Relaxed structures from a DFT study of interstitial H in amorphous In-Ga-Zn oxide (In:Ga:Zn = 2:3:1)

They can include metastable forms and reference structures, such as a clean host or a free molecule. Learned potentials proposed many of the starting structures, and made any amorphous part.

A periodic cell (Ga36HIn24O102Zn12, charge -1), relaxed in r2SCAN:
175
Lattice="13.0269 0 0 0 13.0269 0 0 0 13.0269" pbc="T T T"
O 0.738 0.514 0.073
O 9.505 1.713 0.055
O 6.513 6.255 0.131
Ga 9.512 8.795 0.155
Ga 3.888 9.717 0.205
O 11.225 9.569 0.401
Ga 9.902 0.022 0.586
O 3.238 7.985 0.555
O 5.537 10.651 0.57
O 3.201 0.153 0.749
Ga 1.863 11.875 0.903
O 8.398 12.072 0.947
In 4.372 3.955 1.114
Ga 4.798 12.345 1.1
O 6.037 2.586 1.224
Zn 6.841 9.201 1.247
In 10.002 3.372 1.323
O 0.63 6.272 1.334
O 2.492 3.092 1.384
Ga 12.634 4.695 1.41
O 12.056 2.831 1.454
O 3.371 10.917 1.828
In 12.691 0.804 1.897
O 9.114 8.239 1.866
O 0.343 11.635 1.947
Ga 6.675 6.248 1.975
O 10.717 0.309 2.243
O 10.918 5.123 2.291
Zn 3.848 7.374 2.259
In 12.285 9.707 2.302
O 5.895 7.901 2.361
O 5.982 13.009 2.425
O 8.286 5.593 2.513
O 5.32 5.077 2.65
Ga 7.505 11.907 2.566
Ga 6.693 1.747 2.727
O 8.566 2.49 2.703
Ga 9.92 6.741 2.719
Ga 1.752 3.01 3.036
O 11.719 7.682 3.011
O 1.08 8.956 3.007
O 7.376 10.113 3.043
O 2.812 5.986 3.096
O 0.504 4.35 3.182
O 1.076 1.307 3.337
In 0.871 6.87 3.359
O 10.62 10.391 3.448
In 2.695 10.216 3.624
Ga 9.058 9.375 3.695
O 3.746 8.44 3.886
O 8.101 12.904 3.944
In 9.775 1.117 4.03
Ga 4.042 5.032 4.034
Zn 5.65 9.227 4.032
In 8.002 4.104 4.067
O 6.21 2.761 4.186
O 3.195 3.366 4.223
O 9.406 7.645 4.344
In 11.803 4.403 4.35
O 4.681 10.842 4.623
O 11.285 2.375 4.699
H 12.497 6.149 4.722
Zn 11.43 7.857 4.949
O 9.835 4.793 4.96
O 1.576 11.185 4.995
In 1.141 0.175 5.112
Zn 11.196 11.181 5.099
O 3.325 0.489 5.209
O 7.18 5.484 5.331
O 8.551 2.309 5.537
O 8.672 10.116 5.493
O 1.593 7.213 5.554
Ga 3.441 7.696 5.57
Ga 4.629 12.32 5.637
Ga 3.177 2.247 5.687
O 4.322 5.874 5.652
O 9.975 12.693 5.789
Zn 9.025 6.357 5.92
O 5.358 8.267 5.929
O 12.02 9.529 5.968
In 7.977 12.095 5.984
O 12.459 12.483 5.965
O 6.181 0.167 6.089
O 1.398 2.021 6.18
In 6.593 2.216 6.198
Ga 6.245 6.642 6.343
In 10.195 3.162 6.453
In 1.003 9.973 6.589
O 12.141 4.277 6.683
O 10.796 7.121 6.67
O 2.986 9.195 6.675
O 4.527 2.698 6.875
O 1.984 4.548 6.992
O 7.798 7.482 7.028
Ga 7.963 9.257 6.99
Ga 11.187 0.076 7.14
Ga 4.756 9.702 7.139
Ga 0.603 3.327 7.189
Ga 1.474 6.322 7.156
O 6.542 10.429 7.183
O 4.273 11.608 7.412
In 4.031 4.825 7.618
O 10.974 1.741 7.795
O 9.432 4.669 7.768
In 11.068 8.849 7.819
O 5.883 5.749 7.941
O 1.248 11.615 7.942
O 3.087 6.712 8.024
O 8.131 12.598 8.134
O 7.091 2.769 8.187
In 11.278 5.714 8.169
O 9.204 9.62 8.344
O 0.2 6.683 8.387
Zn 6.156 11.883 8.534
O 12.938 9.425 8.6
O 11.208 11.866 8.572
Ga 2.918 12.09 8.565
O 2.872 0.942 8.683
Ga 4.498 1.912 8.69
O 0.418 2.843 8.939
O 4.833 8.917 8.869
Ga 8.218 4.027 8.961
O 5.6 0.612 9.232
Ga 12.908 11.45 9.201
O 4.103 3.578 9.307
Zn 11.171 2.562 9.52
O 10.789 7.415 9.509
Ga 3.599 7.687 9.482
In 9.26 11.427 9.52
In 7.619 1.145 9.58
Ga 6.383 6.387 9.585
Ga 1.444 1.522 9.69
Ga 0.342 7.95 9.748
O 9.217 2.69 9.925
O 11.502 4.664 9.966
O 0.362 0.084 10.121
O 7.209 7.953 10.108
O 3.135 11.317 10.148
O 7.624 5.207 10.239
Zn 9.15 8.314 10.212
O 6.742 10.895 10.197
O 2.11 8.486 10.252
O 4.654 6.394 10.392
Ga 5.941 9.29 10.361
O 10.102 10.033 10.883
Ga 1.943 10.257 10.93
O 0.061 10.627 10.916
O 8.562 12.8 10.948
O 1.667 5.379 10.961
In 0.164 3.869 11.053
In 3.432 4.29 11.102
O 1.857 2.507 11.208
O 11.879 2.167 11.263
O 7.088 2.351 11.335
In 11.247 6.269 11.418
O 12.946 7.546 11.482
Ga 12.529 0.553 11.73
Ga 8.839 2.759 11.747
O 4.758 8.875 11.697
Ga 11.514 10.563 11.921
O 9.526 7.264 12.067
Zn 8.08 5.817 12.153
In 7.245 11.591 12.173
O 4.293 2.759 12.294
Zn 4.858 6.987 12.389
O 11.232 12.378 12.407
Ga 5.858 1.822 12.543
O 5.782 0.023 12.63
O 9.207 4.323 12.626
O 12.237 4.875 12.62
In 1.651 6.68 12.647
O 7.916 9.591 12.731
O 2.245 10.482 12.686
Zn 2.481 1.736 12.941
O 3.645 5.461 12.866

A periodic cell (Ga36HIn24O102Zn12, charge -1), relaxed in HSE06:
175
Lattice="13.0269 0 0 0 13.0269 0 0 0 13.0269" pbc="T T T"
O 0.728 0.528 0.087
O 9.507 1.706 0.054
O 6.528 6.271 0.144
Ga 9.515 8.784 0.161
Ga 3.881 9.695 0.205
O 11.223 9.572 0.391
Ga 9.913 0.026 0.597
O 3.231 7.958 0.551
O 5.517 10.638 0.582
O 3.202 0.116 0.743
Ga 1.871 11.842 0.916
O 8.405 12.082 0.94
In 4.375 3.942 1.107
Ga 4.808 12.334 1.096
O 6.031 2.585 1.215
In 9.991 3.365 1.321
O 0.628 6.252 1.335
Zn 6.841 9.215 1.254
O 12.032 2.829 1.443
O 2.52 3.065 1.403
Ga 12.609 4.69 1.408
O 3.347 10.885 1.837
In 12.691 0.808 1.897
O 9.123 8.234 1.866
O 0.331 11.624 1.923
Ga 6.664 6.251 1.986
O 10.725 0.319 2.251
O 10.9 5.119 2.291
Zn 3.842 7.372 2.268
In 12.278 9.703 2.292
O 5.894 7.907 2.372
O 5.996 13.019 2.413
O 8.269 5.606 2.543
O 5.279 5.094 2.636
Ga 7.517 11.922 2.56
Ga 6.692 1.763 2.723
O 8.563 2.504 2.705
Ga 9.915 6.744 2.73
Ga 1.751 2.997 3.038
O 11.716 7.68 3.014
O 1.058 8.957 3.011
O 7.395 10.131 3.031
O 2.785 6.003 3.117
O 0.484 4.312 3.162
O 1.066 1.296 3.339
In 0.856 6.879 3.35
O 10.639 10.379 3.462
In 2.677 10.207 3.631
Ga 9.059 9.393 3.696
O 3.731 8.445 3.892
O 8.118 12.908 3.94
In 9.769 1.133 4.03
Ga 4.015 5.038 4.035
Zn 5.63 9.231 4.035
In 8.011 4.113 4.082
O 6.227 2.764 4.19
O 3.187 3.367 4.228
In 11.8 4.406 4.34
O 9.412 7.669 4.345
O 4.671 10.85 4.611
O 11.261 2.394 4.692
H 12.539 6.123 4.701
Zn 11.424 7.899 4.948
O 9.843 4.805 4.963
O 1.568 11.184 4.995
In 1.159 0.177 5.113
Zn 11.215 11.196 5.105
O 3.331 0.49 5.224
O 7.186 5.495 5.334
O 8.551 2.33 5.536
O 8.648 10.135 5.489
O 4.313 5.872 5.65
O 1.591 7.214 5.567
Ga 3.433 7.695 5.571
Ga 4.634 12.313 5.642
Ga 3.184 2.249 5.69
O 9.981 12.701 5.788
Zn 9.029 6.379 5.911
O 5.344 8.263 5.934
O 12.465 12.525 5.95
O 12.031 9.546 5.989
In 7.99 12.108 5.977
O 6.192 0.162 6.068
O 1.409 2.023 6.178
In 6.6 2.204 6.197
Ga 6.247 6.649 6.341
In 10.199 3.176 6.447
In 1.011 9.979 6.596
O 12.152 4.277 6.679
O 10.815 7.123 6.669
O 2.979 9.194 6.679
O 4.534 2.698 6.877
O 1.992 4.548 7.006
O 7.796 7.501 7.012
Ga 7.963 9.273 6.992
Ga 11.197 0.099 7.129
Ga 0.612 3.328 7.188
Ga 1.479 6.318 7.159
Ga 4.75 9.692 7.152
O 6.528 10.419 7.194
O 4.266 11.605 7.411
In 4.034 4.832 7.622
O 10.964 1.757 7.785
O 9.458 4.657 7.785
In 11.078 8.836 7.823
O 5.875 5.763 7.937
O 1.244 11.61 7.945
O 3.084 6.703 8.035
O 8.13 12.589 8.125
O 7.12 2.763 8.173
In 11.291 5.714 8.162
O 9.227 9.635 8.322
O 0.205 6.686 8.387
Zn 6.162 11.871 8.547
O 12.931 9.424 8.604
O 11.221 11.9 8.569
Ga 2.915 12.093 8.564
O 2.868 0.942 8.695
Ga 4.486 1.915 8.685
O 0.422 2.838 8.933
O 4.825 8.919 8.88
Ga 8.231 4.021 8.964
O 5.607 0.625 9.203
Ga 12.908 11.456 9.205
O 4.1 3.581 9.307
Zn 11.163 2.576 9.516
O 10.791 7.412 9.501
Ga 3.602 7.682 9.483
In 9.288 11.44 9.493
In 7.617 1.144 9.566
Ga 6.384 6.387 9.581
Ga 1.436 1.522 9.695
Ga 0.355 7.953 9.741
O 9.209 2.686 9.939
O 11.519 4.679 9.962
O 0.367 0.082 10.133
O 7.212 7.955 10.098
O 3.111 11.328 10.146
O 7.621 5.203 10.229
Zn 9.157 8.323 10.214
O 2.114 8.496 10.235
O 6.712 10.891 10.22
O 4.664 6.402 10.386
Ga 5.936 9.279 10.371
O 10.108 10.053 10.861
Ga 1.938 10.255 10.929
O 0.056 10.628 10.914
O 8.553 12.787 10.911
O 1.667 5.353 10.999
In 0.153 3.867 11.062
In 3.416 4.252 11.107
O 11.893 2.164 11.246
O 1.848 2.505 11.213
O 7.081 2.322 11.332
In 11.27 6.287 11.403
O 12.97 7.534 11.472
Ga 12.534 0.557 11.736
O 4.766 8.861 11.711
Ga 8.82 2.744 11.755
Ga 11.507 10.573 11.917
O 9.546 7.262 12.061
Zn 8.086 5.814 12.153
In 7.264 11.592 12.162
O 4.287 2.734 12.294
Zn 4.865 6.963 12.382
O 11.235 12.384 12.41
Ga 5.851 1.806 12.541
O 5.798 0.007 12.636
O 9.166 4.298 12.649
O 12.221 4.882 12.615
In 1.655 6.655 12.662
O 7.932 9.605 12.74
O 2.249 10.467 12.682
O 3.659 5.429 12.853
Zn 2.478 1.716 12.953

A periodic cell (Ga36HIn24O102Zn12, charge -1), relaxed in r2SCAN:
175
Lattice="13.0269 0 0 0 13.0269 0 0 0 13.0269" pbc="T T T"
O 0.757 0.544 0.044
O 9.513 1.716 0.035
O 6.478 6.223 0.079
Ga 3.852 9.753 0.181
Ga 9.558 8.755 0.254
O 11.256 9.605 0.409
O 3.167 8.039 0.546
O 5.541 10.67 0.513
Ga 9.922 0.027 0.563
O 3.248 0.234 0.731
Ga 1.9 11.985 0.846
O 8.42 12.076 0.925
In 4.33 3.963 1.101
Ga 4.823 12.372 1.065
O 5.997 2.589 1.202
Zn 6.77 9.213 1.182
In 9.978 3.368 1.302
O 2.438 3.133 1.358
Ga 12.607 4.786 1.444
O 0.533 6.418 1.384
O 12.04 2.909 1.458
O 3.382 10.96 1.785
In 12.697 0.922 1.866
Ga 6.584 6.211 1.911
O 9.34 8.154 1.969
O 0.431 11.792 1.983
O 10.746 0.309 2.224
O 10.825 5.158 2.203
Zn 3.866 7.397 2.194
In 12.356 10.023 2.205
O 5.878 7.89 2.306
O 6.007 12.991 2.4
O 8.147 5.529 2.531
Ga 7.527 11.883 2.54
Ga 6.656 1.735 2.688
O 8.53 2.475 2.669
O 5.344 5.008 2.653
Ga 9.704 6.523 2.867
O 7.408 10.068 2.946
Ga 1.737 3.07 3.034
O 2.884 5.951 2.99
O 0.922 9.019 3.024
O 0.497 4.418 3.198
O 1.064 1.376 3.322
In 1.034 6.905 3.395
O 10.661 10.321 3.397
In 2.691 10.253 3.572
Ga 9.066 9.322 3.656
O 3.697 8.454 3.823
O 8.142 12.85 3.922
In 9.754 1.146 3.994
Ga 4.063 5.02 4.021
Zn 5.676 9.249 4.001
In 7.929 4.043 4.082
O 12.121 6.622 4.074
O 6.169 2.709 4.169
O 3.177 3.394 4.223
In 11.79 4.519 4.334
O 9.403 7.605 4.386
O 11.255 2.44 4.624
O 4.722 10.863 4.556
O 9.79 4.836 4.861
O 1.735 11.276 5.005
Zn 11.027 11.318 4.998
In 1.137 0.204 5.067
O 3.344 0.529 5.173
Zn 11.259 7.837 5.164
O 8.581 10.114 5.399
O 8.53 2.329 5.512
O 7.186 5.313 5.494
O 1.72 7.082 5.496
Ga 3.527 7.67 5.515
O 4.374 5.87 5.626
Ga 4.6 12.315 5.612
Ga 3.175 2.262 5.684
O 5.474 8.255 5.806
O 9.924 12.765 5.803
O 12.424 12.477 5.868
In 7.936 12.097 5.971
O 6.158 0.173 6.067
Zn 9.011 6.2 6.102
O 11.284 9.613 6.057
H 12.277 9.68 6.146
O 1.389 2.031 6.165
In 6.57 2.216 6.199
Ga 6.266 6.62 6.328
In 10.215 3.155 6.392
O 12.155 4.343 6.599
O 3.179 9.121 6.649
In 1.247 9.931 6.573
O 4.52 2.728 6.872
O 10.699 7.071 6.853
Ga 7.973 9.243 6.932
O 1.973 4.57 7.004
O 7.797 7.469 7.039
Ga 11.211 0.083 7.114
Ga 4.86 9.684 7.121
Ga 0.592 3.352 7.15
Ga 1.465 6.359 7.163
O 6.573 10.445 7.171
O 4.282 11.602 7.398
In 4.016 4.839 7.614
O 11.038 1.774 7.737
O 9.438 4.637 7.724
O 5.841 5.803 7.951
O 1.293 11.554 8.01
O 3.064 6.708 8.053
In 10.914 8.766 8.069
O 8.096 12.615 8.124
O 7.072 2.768 8.183
In 11.298 5.658 8.238
O 0.178 6.716 8.403
O 9.075 9.635 8.382
Zn 6.139 11.893 8.538
O 11.191 11.931 8.576
Ga 2.953 12.112 8.584
O 2.875 0.968 8.652
Ga 4.497 1.938 8.69
O 12.719 9.44 8.784
O 0.397 2.876 8.905
Ga 8.217 4.014 8.935
O 4.882 8.893 8.861
O 5.581 0.623 9.242
Ga 12.878 11.415 9.18
O 4.12 3.603 9.309
Zn 11.198 2.519 9.503
Ga 3.594 7.711 9.473
In 9.248 11.443 9.493
In 7.603 1.146 9.573
Ga 1.433 1.547 9.638
Ga 6.362 6.389 9.597
O 10.623 7.289 9.625
Ga 0.357 7.978 9.775
O 9.231 2.675 9.885
O 11.496 4.622 10.01
O 0.357 0.111 10.065
O 7.627 5.204 10.205
O 7.165 7.928 10.221
O 2.11 8.562 10.21
O 6.734 10.901 10.213
O 3.222 11.355 10.175
O 4.625 6.396 10.401
Zn 9.07 8.306 10.374
Ga 5.923 9.303 10.374
O 10.118 10.023 10.839
Ga 1.957 10.335 10.905
O 8.571 12.806 10.937
O 1.653 5.412 10.963
O 0.092 10.74 10.968
In 0.175 3.865 11.061
In 3.435 4.358 11.08
O 1.864 2.527 11.162
O 11.883 2.157 11.265
O 7.102 2.373 11.318
In 11.23 6.254 11.461
O 12.925 7.567 11.497
Ga 12.549 0.53 11.686
Ga 8.867 2.753 11.708
O 4.727 8.886 11.7
Ga 11.514 10.56 11.883
Zn 8.066 5.794 12.124
O 9.521 7.242 12.171
In 7.267 11.601 12.166
O 4.29 2.808 12.264
Zn 4.817 7.004 12.369
O 11.249 12.374 12.402
Ga 5.849 1.853 12.509
O 5.807 0.05 12.604
O 9.23 4.324 12.583
O 12.323 4.921 12.635
In 1.585 6.688 12.673
O 2.229 10.552 12.672
O 7.985 9.574 12.782
Zn 2.486 1.789 12.896
O 3.608 5.498 12.888

A periodic cell (Ga36HIn24O102Zn12, charge -1), relaxed in HSE06:
175
Lattice="13.0269 0 0 0 13.0269 0 0 0 13.0269" pbc="T T T"
O 9.514 1.712 0.038
O 0.751 0.553 0.055
O 6.493 6.24 0.088
Ga 3.848 9.738 0.176
Ga 9.563 8.756 0.252
O 11.259 9.612 0.406
O 3.165 8.017 0.533
O 5.524 10.659 0.525
Ga 9.931 0.033 0.574
O 3.252 0.204 0.723
Ga 1.906 11.963 0.851
O 8.426 12.086 0.916
In 4.333 3.948 1.092
Ga 4.831 12.361 1.063
O 5.992 2.582 1.195
Zn 6.777 9.226 1.191
In 9.972 3.364 1.302
O 2.463 3.112 1.375
Ga 12.582 4.787 1.448
O 0.538 6.396 1.382
O 12.02 2.907 1.453
O 3.362 10.939 1.787
In 12.696 0.929 1.863
Ga 6.571 6.209 1.916
O 9.344 8.155 1.963
O 0.416 11.786 1.952
O 10.754 0.322 2.23
O 10.807 5.16 2.212
Zn 3.867 7.406 2.197
In 12.358 10.027 2.197
O 5.881 7.892 2.308
O 6.023 13 2.386
Ga 7.54 11.894 2.534
O 5.309 5.017 2.635
O 8.125 5.538 2.56
Ga 6.659 1.749 2.685
O 8.532 2.487 2.673
Ga 9.683 6.526 2.859
O 7.433 10.081 2.94
Ga 1.734 3.065 3.036
O 2.869 5.971 2.993
O 0.916 9.019 3.001
O 0.477 4.391 3.184
O 1.052 1.374 3.322
In 1.032 6.917 3.391
O 10.684 10.317 3.402
In 2.693 10.254 3.578
Ga 9.082 9.334 3.66
O 3.694 8.465 3.822
O 8.159 12.855 3.916
In 9.752 1.156 3.998
Ga 4.04 5.034 4.017
Zn 5.673 9.255 4.009
In 7.944 4.043 4.101
O 12.153 6.604 4.099
O 6.19 2.712 4.175
O 3.168 3.404 4.225
In 11.793 4.522 4.342
O 9.43 7.616 4.373
O 4.731 10.879 4.54
O 11.235 2.455 4.623
O 9.799 4.835 4.871
O 1.765 11.308 4.988
Zn 11.052 11.313 5.015
In 1.157 0.217 5.069
O 3.361 0.545 5.183
Zn 11.275 7.829 5.173
O 8.555 10.122 5.398
O 8.533 2.339 5.515
O 7.204 5.33 5.489
O 1.753 7.038 5.481
Ga 3.534 7.673 5.511
O 4.382 5.867 5.619
Ga 4.602 12.313 5.614
Ga 3.188 2.274 5.683
O 5.476 8.25 5.803
O 12.428 12.526 5.847
O 9.929 12.763 5.798
O 6.173 0.167 6.049
In 7.947 12.101 5.965
Zn 9.017 6.209 6.103
O 11.248 9.61 6.075
O 1.405 2.045 6.158
In 6.578 2.201 6.2
H 12.236 9.662 6.178
Ga 6.27 6.622 6.323
In 10.216 3.161 6.391
In 1.223 9.912 6.518
O 12.165 4.335 6.601
O 3.184 9.13 6.627
O 4.529 2.733 6.875
O 10.709 7.057 6.861
Ga 7.966 9.255 6.939
O 1.98 4.577 7.032
O 7.798 7.482 7.026
Ga 11.216 0.097 7.104
Ga 4.851 9.683 7.126
Ga 0.606 3.355 7.155
Ga 1.472 6.372 7.16
O 6.559 10.438 7.178
O 4.277 11.609 7.397
In 4.016 4.851 7.619
O 11.02 1.78 7.732
O 9.463 4.626 7.741
O 5.835 5.813 7.945
O 1.281 11.527 8.012
O 3.065 6.712 8.056
In 10.904 8.748 8.065
O 8.094 12.604 8.118
O 7.11 2.762 8.166
In 11.316 5.653 8.238
O 0.186 6.726 8.401
O 9.08 9.638 8.382
Zn 6.137 11.888 8.548
O 11.195 11.957 8.572
Ga 2.931 12.104 8.57
O 2.864 0.964 8.66
Ga 4.476 1.937 8.685
O 0.395 2.865 8.9
Ga 8.234 4.01 8.941
O 4.872 8.902 8.866
O 12.64 9.443 8.871
O 5.59 0.644 9.213
Ga 12.87 11.402 9.178
O 4.11 3.607 9.306
Zn 11.195 2.523 9.502
Ga 3.59 7.719 9.47
In 9.268 11.451 9.473
In 7.604 1.146 9.557
Ga 1.422 1.544 9.644
Ga 6.358 6.388 9.591
O 10.62 7.28 9.624
Ga 0.355 7.988 9.774
O 9.227 2.674 9.904
O 11.517 4.635 10.011
O 0.355 0.109 10.068
O 7.618 5.2 10.195
O 7.162 7.928 10.21
O 2.105 8.579 10.192
O 6.707 10.898 10.232
O 3.201 11.37 10.167
O 4.624 6.404 10.389
Zn 9.073 8.314 10.375
Ga 5.917 9.295 10.378
O 10.106 10.047 10.847
Ga 1.952 10.344 10.901
O 8.56 12.796 10.904
O 1.647 5.379 11.012
O 0.093 10.767 10.988
In 0.16 3.857 11.085
In 3.418 4.325 11.084
O 1.853 2.525 11.166
O 11.897 2.149 11.256
O 7.095 2.344 11.316
In 11.253 6.274 11.449
O 12.952 7.549 11.496
Ga 12.557 0.525 11.688
Ga 8.845 2.739 11.72
O 4.733 8.876 11.706
Ga 11.509 10.573 11.882
Zn 8.072 5.796 12.119
O 9.541 7.244 12.167
In 7.283 11.603 12.156
O 4.285 2.786 12.262
Zn 4.825 6.985 12.356
O 11.249 12.384 12.409
Ga 5.843 1.835 12.507
O 5.82 0.034 12.609
O 9.183 4.3 12.611
O 12.284 4.918 12.639
In 1.593 6.672 12.687
O 2.239 10.546 12.665
O 7.997 9.586 12.79
Zn 2.484 1.773 12.905
O 3.629 5.47 12.873

A periodic cell (Ga36HIn24O102Zn12, charge -1), relaxed in r2SCAN:
175
Lattice="13.0269 0 0 0 13.0269 0 0 0 13.0269" pbc="T T T"
O 0.771 0.544 0.037
O 9.505 1.744 0.029
O 6.511 6.243 0.058
Ga 9.571 8.774 0.25
Ga 3.868 9.745 0.203
O 11.258 9.646 0.446
O 3.173 8.034 0.542
Ga 9.914 0.058 0.561
O 5.533 10.656 0.572
O 3.256 0.231 0.771
Ga 1.919 11.967 0.886
O 8.42 12.094 0.927
In 4.334 3.957 1.083
Ga 4.826 12.366 1.106
O 5.99 2.566 1.19
Zn 6.797 9.21 1.206
O 2.435 3.129 1.326
In 9.992 3.386 1.295
Ga 12.632 4.76 1.416
O 0.586 6.366 1.365
O 12.055 2.9 1.45
O 3.353 10.948 1.845
In 12.7 0.906 1.851
Ga 6.645 6.201 1.886
O 9.372 8.167 1.973
O 0.415 11.778 1.967
Zn 3.922 7.341 2.148
O 10.746 0.324 2.217
O 10.865 5.161 2.198
O 5.921 7.869 2.298
In 12.375 10.003 2.256
O 6.029 12.994 2.424
O 8.204 5.551 2.545
O 5.419 4.974 2.613
Ga 7.551 11.886 2.553
Ga 6.674 1.751 2.682
O 8.549 2.473 2.668
O 2.963 5.881 2.944
Ga 9.771 6.546 2.885
Ga 1.759 3.032 3.009
O 7.44 10.07 2.988
O 0.935 8.965 3.062
O 0.534 4.397 3.197
O 1.077 1.34 3.309
In 1.093 6.832 3.367
O 10.715 10.31 3.479
Ga 9.113 9.333 3.687
In 2.703 10.209 3.651
O 3.732 8.412 3.755
O 8.182 12.832 3.94
In 9.788 1.13 4.014
Ga 4.143 4.941 3.984
Zn 5.697 9.242 3.981
In 7.974 4.045 4.079
O 12.16 6.645 4.053
O 6.195 2.729 4.165
O 3.233 3.319 4.161
In 11.823 4.538 4.32
O 9.507 7.634 4.404
O 11.273 2.449 4.622
O 4.706 10.852 4.552
O 9.831 4.849 4.846
O 1.534 11.168 4.986
In 1.132 0.168 5.067
O 3.311 0.487 5.198
Zn 11.439 7.96 5.161
Zn 11.085 11.209 5.176
Ga 3.608 7.59 5.422
O 8.556 2.326 5.518
O 7.273 5.291 5.527
O 1.864 6.737 5.451
O 8.672 10.117 5.464
O 4.469 5.817 5.575
Ga 4.621 12.315 5.608
Ga 3.153 2.259 5.683
O 5.531 8.22 5.751
O 9.958 12.758 5.835
O 12.446 12.518 5.946
O 6.178 0.17 6.048
In 7.97 12.101 5.986
H 1.957 5.214 6.063
Zn 9.092 6.261 6.066
O 11.75 9.634 6.12
O 1.367 1.992 6.152
In 6.582 2.227 6.192
Ga 6.324 6.601 6.306
In 10.237 3.189 6.382
O 3.172 9.097 6.453
O 12.189 4.372 6.562
In 0.912 9.93 6.561
O 2.127 4.425 6.66
O 4.531 2.709 6.84
O 10.77 7.108 6.808
O 7.835 7.465 7.05
Ga 7.972 9.245 6.966
Ga 0.604 3.373 7.088
Ga 1.362 7.441 7.148
Ga 4.813 9.656 7.064
Ga 11.223 0.136 7.151
O 6.544 10.417 7.162
O 4.26 11.582 7.372
In 3.953 4.94 7.611
O 9.501 4.665 7.732
O 11.089 1.84 7.751
O 5.796 5.855 7.932
O 2.94 6.773 8.028
In 10.972 8.832 7.971
O 1.209 11.521 7.964
O 8.077 12.609 8.131
O 7.101 2.797 8.165
In 11.378 5.711 8.213
O 9.111 9.645 8.394
O 0.212 6.761 8.483
Zn 6.107 11.894 8.522
Ga 2.885 12.081 8.508
O 2.855 0.944 8.597
Ga 4.461 1.946 8.63
O 11.172 11.99 8.619
O 4.813 8.912 8.838
O 0.538 3.001 8.864
Ga 8.251 4.043 8.91
O 12.65 9.516 8.94
O 5.567 0.653 9.199
O 4.017 3.616 9.24
Ga 12.856 11.461 9.233
Zn 11.162 2.581 9.519
Ga 3.544 7.712 9.474
In 9.248 11.463 9.51
In 7.581 1.166 9.56
Ga 1.454 1.59 9.6
Ga 6.363 6.42 9.567
O 10.676 7.343 9.605
O 9.211 2.694 9.897
Ga 0.275 8.011 9.862
O 0.36 0.164 10.024
O 11.505 4.639 9.983
O 3.158 11.365 10.115
O 7.628 5.232 10.171
O 7.166 7.966 10.17
O 6.701 10.917 10.207
Zn 9.102 8.336 10.311
O 2.075 8.558 10.276
Ga 5.893 9.315 10.335
O 4.616 6.406 10.366
O 10.09 10.07 10.902
Ga 1.946 10.347 10.924
O 8.539 12.826 10.937
In 0.192 3.894 11.038
O 1.668 5.428 10.987
In 3.436 4.343 11.069
O 0.103 10.847 11.052
O 11.918 2.18 11.234
O 1.87 2.531 11.153
O 7.073 2.375 11.314
In 11.218 6.258 11.45
O 12.898 7.587 11.587
Ga 12.574 0.552 11.672
Ga 8.826 2.775 11.715
O 4.745 8.893 11.703
Ga 11.506 10.607 11.922
Zn 8.083 5.83 12.082
O 9.522 7.276 12.143
O 4.286 2.79 12.245
In 7.266 11.592 12.167
Zn 4.849 7.005 12.338
O 11.243 12.43 12.4
Ga 5.834 1.823 12.504
O 5.794 0.022 12.619
O 9.212 4.345 12.582
O 12.285 4.902 12.619
In 1.615 6.719 12.662
O 2.281 10.576 12.677
O 7.987 9.592 12.806
Zn 2.488 1.767 12.883
O 3.659 5.497 12.863
